Relaxed surfaces of SeS2K6 (Immm)

Miller indices refer to the conventional cell with roughly a = 5.3 Å, b = 15.9 Å, c = 7.5 Å. A slab's termination, or an adsorbate's site, needn't be the most stable one. Unless it was free, the lattice is the bulk crystal's, which may come from another functional.

A (101) slab (18 K, 6 S and 3 Se atoms), relaxed in r2SCAN:
27
Lattice="9.1783 0 0 -4.5809 7.9534 0 0 0 26.4214" pbc="T T F"
K 4.681 2.646 7.821
K -0.043 5.377 7.821
K 4.555 7.879 7.822
Se 1.527 2.642 8.791
S 6.114 0.006 8.9
S -3.046 5.301 8.9
K 3.083 5.333 9.935
K 7.613 2.649 9.991
K -1.504 7.919 9.991
K 6.088 0.044 12.115
K 1.505 2.603 12.136
K -3 5.297 12.115
S 7.649 2.648 13.211
Se 3.063 5.299 13.211
S -1.523 7.949 13.211
K 0.023 0.041 14.285
K 4.619 2.6 14.306
K -0.052 5.3 14.306
K 7.63 2.679 16.43
K -1.487 7.948 16.43
K 3.043 5.265 16.486
S 4.593 2.638 17.522
S -0.006 5.297 17.522
Se 0.001 0.002 17.631
K 1.571 2.718 18.6
K 6.169 5.22 18.6
K 1.445 7.951 18.6

A (031) slab (18 K, 6 S and 3 Se atoms), relaxed in r2SCAN:
27
Lattice="5.302 0 0 2.651 13.776 0 0 0 26.4514" pbc="T T F"
K 2.651 4.497 7.794
K 5.302 9.279 7.819
K 5.302 0.015 7.9
Se 5.302 6.121 8.833
S 2.651 1.52 8.922
S 2.651 10.747 8.884
K 5.302 12.264 9.949
K 5.302 3.019 10.027
K 2.651 7.701 9.988
K 2.651 1.599 12.137
K 2.651 10.671 12.102
K 5.302 6.127 12.174
S 5.302 3.089 13.233
S 2.651 7.648 13.219
Se 5.302 12.257 13.226
K 5.302 0.066 14.35
K 2.651 4.61 14.278
K 5.302 9.138 14.314
K 2.651 7.719 16.424
K 5.302 3.036 16.464
K 5.302 12.249 16.503
S 5.302 9.217 17.529
Se 2.651 4.616 17.618
S 2.651 13.766 17.567
K 2.651 1.458 18.632
K 2.651 10.722 18.551
K 5.302 6.24 18.658

A (051) slab (24 K, 8 S and 4 Se atoms), relaxed in r2SCAN with the first 14 atoms held:
36
Lattice="5.302 0 0 2.651 20.3692 0 0 0 27.7207" pbc="T T F"
K 5.302 7.611 11.765
K 2.651 15.601 12.219
S 2.651 9.323 12.451
K 2.651 3.163 12.649
K 5.302 11.006 13.204
S 5.302 4.847 13.401
K 2.651 18.938 13.633
K 2.651 6.558 14.087
Se 2.651 0.354 14.39
K 5.302 14.519 14.692
K 5.302 2.139 15.146
S 2.651 16.231 15.378
K 2.651 10.071 15.576
K 5.302 17.914 16.13
K 2.651 4.895 7.793
Se 5.302 6.675 8.627
K 5.302 0.625 8.836
K 2.651 8.323 9.247
S 2.651 2.273 9.545
K 5.302 16.648 9.717
K 5.302 3.957 10.339
S 2.651 18.261 10.482
K 2.651 12.109 10.803
K 5.302 19.975 11.205
Se 5.302 13.816 11.446
S 5.302 11.771 16.311
K 5.302 5.54 16.549
K 2.651 13.38 16.945
Se 2.651 7.34 17.355
K 2.651 1.188 17.546
K 5.302 9.1 18.077
S 5.302 2.889 18.292
K 2.651 17.325 18.559
K 2.651 4.509 19.051
S 5.302 18.887 19.113
K 5.302 0.197 19.949

A (010) slab (24 K, 8 S and 4 Se atoms), relaxed in r2SCAN:
36
Lattice="5.302 0 0 0 15.0043 0 0 0 31.4525" pbc="T T F"
K 2.651 1.895 7.84
K 2.651 13.109 7.84
Se 0 0 7.943
K 0 5.402 10.44
K 0 9.602 10.44
S 2.651 3.723 10.493
S 2.651 11.281 10.493
K 0 1.851 10.561
K 0 13.153 10.561
S 0 7.502 12.915
K 2.651 5.666 12.993
K 2.651 9.339 12.993
K 2.651 1.839 13.071
K 2.651 13.165 13.071
S 0 0 13.157
K 0 1.858 15.726
Se 2.651 3.83 15.726
K 0 5.728 15.726
K 0 9.276 15.726
Se 2.651 11.174 15.726
K 0 13.147 15.726
S 0 0 18.296
K 2.651 1.839 18.382
K 2.651 13.165 18.382
K 2.651 5.666 18.46
S 0 7.502 18.538
K 2.651 9.339 18.46
K 0 1.851 20.891
K 0 13.153 20.891
S 2.651 3.723 20.959
K 0 5.402 21.012
K 0 9.602 21.012
S 2.651 11.281 20.959
Se 0 0 23.509
K 2.651 1.895 23.612
K 2.651 13.109 23.612
